Relaxed structures from a DFT study of Ti(C2H5)Cl3 adsorbed on Al-terminated γ-TiAl(110)

They can include metastable forms and reference structures, such as a clean host or a free molecule. Learned potentials proposed many of the starting structures, and made any amorphous part.

A slab (Al48C2Cl3H5Ti37), relaxed in rev-vdW-DF2 with the first 48 atoms held:
95
Lattice="12.1905 0 0 -4.0635 11.2331 0 0 0 25" pbc="T T F"
Al 0 1.404 6
Al 4.064 1.404 6
Al 8.127 1.404 6
Al 0 4.212 6
Al 4.064 4.212 6
Al 8.127 4.212 6
Al 0 7.021 6
Al 4.064 7.021 6
Al 8.127 7.021 6
Al 0 9.829 6
Al 4.064 9.829 6
Al 8.127 9.829 6
Ti 2.032 0 7.404
Ti 6.095 0 7.404
Ti 10.159 0 7.404
Ti 2.032 2.808 7.404
Ti 6.095 2.808 7.404
Ti 10.159 2.808 7.404
Ti -2.032 5.617 7.404
Ti 2.032 5.617 7.404
Ti 6.095 5.617 7.404
Ti -2.032 8.425 7.404
Ti 2.032 8.425 7.404
Ti 6.095 8.425 7.404
Al 0 1.404 8.808
Al 4.064 1.404 8.808
Al 8.127 1.404 8.808
Al 0 4.212 8.808
Al 4.064 4.212 8.808
Al 8.127 4.212 8.808
Al 0 7.021 8.808
Al 4.064 7.021 8.808
Al 8.127 7.021 8.808
Al 0 9.829 8.808
Al 4.064 9.829 8.808
Al 8.127 9.829 8.808
Ti 2.032 0 10.212
Ti 6.095 0 10.212
Ti 10.159 0 10.212
Ti 2.032 2.808 10.212
Ti 6.095 2.808 10.212
Ti 10.159 2.808 10.212
Ti -2.032 5.617 10.212
Ti 2.032 5.617 10.212
Ti 6.095 5.617 10.212
Ti -2.032 8.425 10.212
Ti 2.032 8.425 10.212
Ti 6.095 8.425 10.212
Al 0.008 1.422 11.646
Al 4.058 1.414 11.633
Al 8.128 1.399 11.634
Al 0.009 4.2 11.645
Al 8.124 4.224 11.637
Al 0.002 7.017 11.618
Al 4.063 7.022 11.617
Al 8.126 7.013 11.637
Al -0.004 9.831 11.618
Al 4.066 9.836 11.634
Al 8.129 9.831 11.624
Al 4.057 4.201 11.651
Ti 2.025 0.023 13.043
Ti 6.074 0.011 13.046
Ti 6.132 2.816 13.046
Ti 2.048 5.6 13.041
Ti -2.034 8.425 13.026
Ti 2.027 8.425 13.021
Ti 6.101 8.427 13.032
Ti 10.193 0.018 13.062
Ti 10.111 2.814 13.056
Ti -2.002 5.603 13.064
Ti 6.051 5.607 13.066
Ti 2.052 2.812 13.191
Al 0.003 7.039 14.323
Al 8.125 7.008 14.349
Al 4.058 7.056 14.32
Al 0 9.812 14.323
Al 4.061 9.842 14.344
Al 8.13 9.81 14.34
Al 8.122 1.396 14.387
Al 8.115 4.228 14.389
Al -0.046 1.408 14.509
Al 4.135 1.377 14.456
Al -0.046 4.229 14.469
Al 4.087 4.234 14.588
Ti 2.116 2.861 15.923
C 3.854 4.31 16.749
Cl 3.722 1.207 16.76
Cl 0.407 1.291 16.795
Cl 0.592 4.55 16.751
H 4.652 6.346 16.8
H 4.859 3.891 16.937
H 2.867 6.273 16.901
C 3.8 5.774 17.205
H 3.238 3.736 17.483
H 3.873 5.851 18.303

A slab (Al48C2Cl3H5Ti37), relaxed in rev-vdW-DF2 with the first 48 atoms held:
95
Lattice="12.1905 0 0 -4.0635 11.2331 0 0 0 25" pbc="T T F"
Al 0 1.404 6
Al 4.064 1.404 6
Al 8.127 1.404 6
Al 0 4.212 6
Al 4.064 4.212 6
Al 8.127 4.212 6
Al 0 7.021 6
Al 4.064 7.021 6
Al 8.127 7.021 6
Al 0 9.829 6
Al 4.064 9.829 6
Al 8.127 9.829 6
Ti 2.032 0 7.404
Ti 6.095 0 7.404
Ti 10.159 0 7.404
Ti 2.032 2.808 7.404
Ti 6.095 2.808 7.404
Ti 10.159 2.808 7.404
Ti -2.032 5.617 7.404
Ti 2.032 5.617 7.404
Ti 6.095 5.617 7.404
Ti -2.032 8.425 7.404
Ti 2.032 8.425 7.404
Ti 6.095 8.425 7.404
Al 0 1.404 8.808
Al 4.064 1.404 8.808
Al 8.127 1.404 8.808
Al 0 4.212 8.808
Al 4.064 4.212 8.808
Al 8.127 4.212 8.808
Al 0 7.021 8.808
Al 4.064 7.021 8.808
Al 8.127 7.021 8.808
Al 0 9.829 8.808
Al 4.064 9.829 8.808
Al 8.127 9.829 8.808
Ti 2.032 0 10.212
Ti 6.095 0 10.212
Ti 10.159 0 10.212
Ti 2.032 2.808 10.212
Ti 6.095 2.808 10.212
Ti 10.159 2.808 10.212
Ti -2.032 5.617 10.212
Ti 2.032 5.617 10.212
Ti 6.095 5.617 10.212
Ti -2.032 8.425 10.212
Ti 2.032 8.425 10.212
Ti 6.095 8.425 10.212
Al 0 1.399 11.634
Al 4.068 1.415 11.634
Al 8.119 1.418 11.647
Al 0.002 4.223 11.636
Al 8.118 4.198 11.639
Al 0.002 7.011 11.636
Al 4.067 7.019 11.622
Al 8.123 7.022 11.618
Al 0.003 9.827 11.621
Al 4.061 9.835 11.624
Al 8.125 9.836 11.633
Al 4.073 4.201 11.651
Ti 2.055 0.008 13.046
Ti 6.09 0.02 13.048
Ti 1.998 2.815 13.046
Ti 6.094 5.6 13.038
Ti -2.033 8.421 13.027
Ti 2.029 8.425 13.028
Ti 6.1 8.43 13.027
Ti 10.131 0.018 13.062
Ti 10.204 2.811 13.052
Ti 2.078 5.603 13.068
Ti 10.12 5.604 13.057
Ti 6.082 2.806 13.186
Al -0.001 7.003 14.345
Al 4.066 7.045 14.328
Al 8.125 7.048 14.328
Al -0.003 9.801 14.331
Al 4.061 9.818 14.334
Al 8.129 9.844 14.347
Al 0.007 1.399 14.387
Al 0.005 4.226 14.381
Al 3.986 1.377 14.463
Al 8.172 1.401 14.511
Al 8.179 4.223 14.467
Al 4.056 4.229 14.57
Ti 6.004 2.856 15.922
C 4.388 4.382 16.727
Cl 7.589 4.53 16.733
H 2.3 5.052 16.721
Cl 4.39 1.241 16.778
Cl 7.707 1.273 16.794
H 4.787 5.41 16.777
H 2.5 3.34 17.154
C 2.946 4.34 17.26
H 4.999 3.833 17.488
H 2.918 4.613 18.328

A slab (Al48C2Cl3H5Ti37), relaxed in rev-vdW-DF2 with the first 48 atoms held:
95
Lattice="12.1905 0 0 -4.0635 11.2331 0 0 0 25" pbc="T T F"
Al 0 1.404 6
Al 4.064 1.404 6
Al 8.127 1.404 6
Al 0 4.212 6
Al 4.064 4.212 6
Al 8.127 4.212 6
Al 0 7.021 6
Al 4.064 7.021 6
Al 8.127 7.021 6
Al 0 9.829 6
Al 4.064 9.829 6
Al 8.127 9.829 6
Ti 2.032 0 7.404
Ti 6.095 0 7.404
Ti 10.159 0 7.404
Ti 2.032 2.808 7.404
Ti 6.095 2.808 7.404
Ti 10.159 2.808 7.404
Ti -2.032 5.617 7.404
Ti 2.032 5.617 7.404
Ti 6.095 5.617 7.404
Ti -2.032 8.425 7.404
Ti 2.032 8.425 7.404
Ti 6.095 8.425 7.404
Al 0 1.404 8.808
Al 4.064 1.404 8.808
Al 8.127 1.404 8.808
Al 0 4.212 8.808
Al 4.064 4.212 8.808
Al 8.127 4.212 8.808
Al 0 7.021 8.808
Al 4.064 7.021 8.808
Al 8.127 7.021 8.808
Al 0 9.829 8.808
Al 4.064 9.829 8.808
Al 8.127 9.829 8.808
Ti 2.032 0 10.212
Ti 6.095 0 10.212
Ti 10.159 0 10.212
Ti 2.032 2.808 10.212
Ti 6.095 2.808 10.212
Ti 10.159 2.808 10.212
Ti -2.032 5.617 10.212
Ti 2.032 5.617 10.212
Ti 6.095 5.617 10.212
Ti -2.032 8.425 10.212
Ti 2.032 8.425 10.212
Ti 6.095 8.425 10.212
Al -0.004 1.415 11.636
Al 4.069 1.4 11.618
Al 8.124 1.409 11.624
Al -0.002 4.204 11.637
Al 4.072 4.226 11.638
Al 0.002 7.028 11.635
Al 4.072 7.006 11.648
Al 8.12 7.006 11.634
Al 0.003 9.821 11.635
Al 4.068 9.823 11.625
Al 8.123 9.832 11.619
Al 8.117 4.226 11.652
Ti 2.029 0.002 13.027
Ti 10.161 0.003 13.024
Ti 6.097 2.824 13.04
Ti -1.993 5.612 13.048
Ti -2.06 8.416 13.046
Ti 6.1 8.402 13.043
Ti 2.034 11.226 13.03
Ti 2.065 2.818 13.051
Ti 10.112 2.83 13.077
Ti 1.992 5.619 13.052
Ti 2.071 8.406 13.07
Ti 6.095 5.612 13.182
Al 0 1.422 14.344
Al 4.066 1.372 14.323
Al 8.129 1.385 14.331
Al -0.002 9.812 14.346
Al 4.075 9.84 14.339
Al 8.122 9.857 14.327
Al 0.003 4.202 14.386
Al -0.005 7.031 14.387
Al 4.003 4.202 14.465
Al 8.127 4.216 14.534
Al 4.036 7.026 14.537
Al 8.192 7.038 14.456
Ti 6.176 5.528 15.985
H 7.229 2.971 16.646
Cl 4.464 3.881 16.723
H 8.737 3.912 16.746
Cl 7.868 7.186 16.735
C 7.634 3.986 16.77
Cl 4.495 7.156 16.836
C 7.219 4.547 18.14
H 6.377 5.289 18.129
H 8.043 5.077 18.632
H 6.841 3.745 18.789
